Relaxed structures: AlP

In AlP, a fraction x of the Al atoms was replaced by In. Every composition used one cell of 16 atoms with 8 of these sites, and the atoms and the lattice relaxed.

Al7InP8 (P-3m1), relaxed in PBEsol (VASP):
{"group": "P-3m1", "cell": {"a": 7.215, "c": 5.868}, "sites": [["Al", "1b", 0, 0, 0.5], ["Al", "3e", 0, 0.5, 0], ["Al", "3f", 0, 0.5, 0.5], ["In", "1a", 0, 0, 0], ["P", "2d", "1/3", "2/3", 0.7572], ["P", "6i", 0.1721, 0.3442, 0.2617]]}

Al3In5P8 (C2/m), unstable to distortion according to a learned potential, relaxed in PBEsol (VASP):
{"group": "C2/m", "cell": {"a": 12.936, "b": 7.419, "c": 6.365, "beta": 92.15}, "sites": [["Al", "2c", 0, 0, 0.5], ["Al", "4e", 0.25, 0.25, 0], ["In", "2a", 0, 0, 0], ["In", "2b", 0, 0.5, 0], ["In", "2d", 0, 0.5, 0.5], ["In", "4f", 0.25, 0.25, 0.5], ["P", "4i", 0.1694, 0, 0.2338], ["P", "4i", 0.1745, 0.5, 0.2075], ["P", "8j", 0.0861, 0.2383, 0.7354]]}

AlIn3P4 (Cmce), unstable to distortion according to a learned potential, relaxed in r2SCAN (VASP):
{"group": "Cmce", "cell": {"a": 7.575, "b": 13.091, "c": 6.452}, "sites": [["Al", "4b", 0, 0, 0.5], ["In", "4a", 0, 0, 0], ["In", "8c", 0.25, 0.25, 0], ["P", "8e", 0.25, 0.077, 0.75], ["P", "8f", 0, 0.1592, 0.2868]]}

AlIn3P4 (Cmce), unstable to distortion according to a learned potential, relaxed in PBEsol (VASP):
{"group": "Cmce", "cell": {"a": 7.513, "b": 12.977, "c": 6.445}, "sites": [["Al", "4b", 0, 0, 0.5], ["In", "4a", 0, 0, 0], ["In", "8c", 0.25, 0.25, 0], ["P", "8e", 0.25, 0.077, 0.25], ["P", "8f", 0, 0.1593, 0.7183]]}

InP (P63/mmc), relaxed in r2SCAN (VASP):
{"group": "P6_3/mmc", "cell": {"a": 3.855, "c": 6.554}, "sites": [["In", "2a", 0, 0, 0], ["P", "2c", "1/3", "2/3", 0.25]]}

InP (P63/mmc), relaxed in PBEsol (VASP):
{"group": "P6_3/mmc", "cell": {"a": 3.815, "c": 6.562}, "sites": [["In", "2a", 0, 0, 0], ["P", "2c", "1/3", "2/3", 0.25]]}
